Relaxed crystal structures

RbCdI3·H2O (Cc), relaxed in r2SCAN+rVV10:
{"group": "Cc", "cell": {"a": 10.933, "b": 9.805, "c": 8.774, "beta": 90.93}, "sites": [["Rb", "4a", 0, 0.1124, 0], ["Cd", "4a", 0.1096, 0.4673, 0.6725], ["O", "4a", 0.4975, 0.3577, 0.8248], ["H", "4a", 0.065, 0.1897, 0.3742], ["H", "4a", 0.4261, 0.3066, 0.8551], ["I", "4a", 0.1971, 0.204, 0.6634], ["I", "4a", 0.2826, 0.3286, 0.1628], ["I", "4a", 0.4473, 0.0078, 0.4192]]}

RbF·2H2O (P4mm), relaxed in r2SCAN+rVV10:
{"group": "P4mm", "cell": {"a": 4.524, "c": 4.222}, "sites": [["Rb", "1a", 0, 0, 0.5], ["F", "1b", 0.5, 0.5, 0.2587], ["O", "2c", 0.5, 0, -0.0749], ["H", "4f", 0.1761, 0.5, 0.0602]]}

RbF·2H2O (I4mm), relaxed in r2SCAN+rVV10:
{"group": "I4mm", "cell": {"a": 4.809, "c": 7.528}, "sites": [["Rb", "2a", 0, 0, 0.763], ["F", "2a", 0, 0, 0.1482], ["O", "4b", 0, 0.5, 0.0035], ["H", "8d", 0.3332, 0, 0.0783]]}

RbOH·2H2O (I4mm), relaxed in PBEsol:
{"group": "I4mm", "cell": {"a": 4.768, "c": 7.578}, "sites": [["Rb", "2a", 0, 0, 0.763], ["O", "2a", 0, 0, 0.1586], ["O", "4b", 0, 0.5, 0.0018], ["H", "2a", 0, 0, 0.2874], ["H", "8d", 0.3266, 0, 0.0782]]}

RbOH·2H2O (P4mm), relaxed in PBEsol:
{"group": "P4mm", "cell": {"a": 4.71, "c": 3.973}, "sites": [["Rb", "1a", 0, 0, 0.5], ["O", "1b", 0.5, 0.5, 0.2349], ["O", "2c", 0.5, 0, -0.0786], ["H", "1b", 0.5, 0.5, 0.4798], ["H", "4f", 0.1759, 0.5, 0.0663]]}
